Relaxed structures from a DFT study of the etch step *NH + HCl(g) → Cl (on 1 Ga) + *NH-H (HCl splitting its H-Cl bond) on GaN(10-10), with one OH on each top Ga and one H on each top N

They can include metastable forms, forms that only their symmetry keeps from distorting, and reference structures, such as a clean host or a free molecule. Many lattices were held, and may come from another functional. Learned potentials proposed many of the starting structures, and made any amorphous part.

A slab (1 Cl, 48 Ga, 25 H, 48 N and 12 O atoms), relaxed in r2SCAN+rVV10 with the first 66 atoms held:
134
Lattice="10.8451 0 0 -4.9375 9.0948 0 0 0 27.5" pbc="T T F"
H 3.904 1.335 6
H 6.695 2.85 6.001
H -1.358 4.366 6.001
H 1.434 5.881 6
H 4.227 7.397 6
H -3.826 8.913 6
O 1.875 0.175 6.474
O 4.667 1.692 6.474
O 7.458 3.207 6.474
O -0.595 4.723 6.474
O 2.197 6.238 6.474
O 4.99 7.754 6.474
H 8.355 1.286 7.27
H 0.302 2.801 7.27
H 3.094 4.317 7.27
H 5.886 5.833 7.27
H -2.167 7.349 7.27
H 0.626 8.865 7.27
Ga 1.416 0.73 8.147
Ga 4.208 2.245 8.147
Ga 7 3.761 8.147
Ga -1.053 5.277 8.147
Ga 1.739 6.793 8.147
Ga 4.531 8.308 8.147
N 8.535 0.926 8.213
N 0.482 2.442 8.213
N 3.275 3.957 8.213
N 6.067 5.473 8.213
N -1.986 6.989 8.213
N 0.806 8.505 8.213
Ga 6.812 0.773 9.089
N 3.098 0.956 9.089
Ga -1.241 2.288 9.089
N 5.89 2.471 9.089
Ga 1.551 3.804 9.089
N -2.163 3.987 9.089
Ga 4.343 5.32 9.089
N 0.629 5.503 9.089
Ga -3.71 6.836 9.089
N 3.421 7.019 9.089
Ga -0.918 8.352 9.089
N -4.632 8.535 9.089
Ga 0.002 0.001 10.917
N 7.124 0.199 10.915
Ga 2.794 1.516 10.917
N -0.929 1.715 10.915
Ga 5.586 3.032 10.918
N 1.863 3.231 10.915
Ga -2.467 4.548 10.918
N 4.656 4.747 10.915
Ga 0.325 6.064 10.917
N -3.397 6.262 10.915
Ga 3.117 7.58 10.917
N -0.605 7.778 10.915
Ga 5.424 0.001 11.837
N 1.702 0.199 11.839
Ga 8.216 1.518 11.838
N 4.494 1.715 11.839
Ga 0.163 3.033 11.837
N 7.285 3.231 11.841
Ga 2.955 4.549 11.837
N -0.767 4.746 11.839
Ga 5.747 6.064 11.838
N 2.025 6.262 11.839
Ga -2.306 7.58 11.837
N 4.817 7.778 11.839
Ga 1.4 0.754 13.677
N 8.519 0.939 13.658
Ga 4.191 2.275 13.67
N 0.47 2.471 13.665
Ga 6.964 3.795 13.663
N 3.272 3.993 13.659
Ga -1.07 5.315 13.671
N 6.071 5.526 13.697
Ga 1.72 6.838 13.67
N -2.002 7.024 13.69
Ga 4.523 8.325 13.677
N 0.77 8.538 13.685
Ga 6.82 0.753 14.591
N 3.099 0.956 14.597
Ga 9.601 2.269 14.559
N 5.89 2.471 14.596
Ga 1.562 3.817 14.561
N 8.669 3.98 14.558
Ga 4.358 5.312 14.594
N 0.631 5.526 14.584
N 3.421 7.02 14.6
Ga -0.926 8.331 14.649
N -4.616 8.52 14.617
Ga -3.662 6.82 14.673
Ga 10.794 0.011 16.414
N 7.125 0.188 16.414
Ga 2.822 1.587 16.393
N 9.881 1.703 16.378
Ga 5.569 3.05 16.423
N 1.882 3.264 16.369
Ga 8.347 4.488 16.383
N 4.664 4.754 16.414
Ga 0.338 6.078 16.43
Ga 3.114 7.588 16.432
N -0.644 7.783 16.5
N -3.339 6.237 16.557
Ga 0.175 3.005 17.243
N -0.758 4.655 17.16
N 4.514 1.685 17.3
N 7.287 3.174 17.307
N 2.049 6.236 17.311
N 4.842 7.733 17.317
N 1.539 0.55 17.385
Ga 8.223 1.475 17.359
Ga 2.974 4.524 17.361
Ga 5.762 6.017 17.431
Ga 0.516 9.069 17.4
Ga -1.996 7.045 17.763
H -3.066 8.904 17.998
H 1.173 1.18 18.146
H 4.295 2.038 18.241
H 7.078 3.536 18.245
H -0.797 4.91 18.159
H 1.827 6.567 18.258
H 4.65 8.104 18.256
O 8.507 0.79 19.03
O 0.352 2.444 18.986
O 3.113 3.763 19.013
O 5.744 5.108 19.027
O -0.741 6.401 18.964
O 0.908 8.584 19.111
H 1.073 2.911 19.439
H 1.697 9.047 19.438
H 9.202 1.271 19.5
H 3.867 4.162 19.474
H -0.382 7.119 19.511
Cl -3.329 7.658 19.566
H 6.193 5.611 19.718
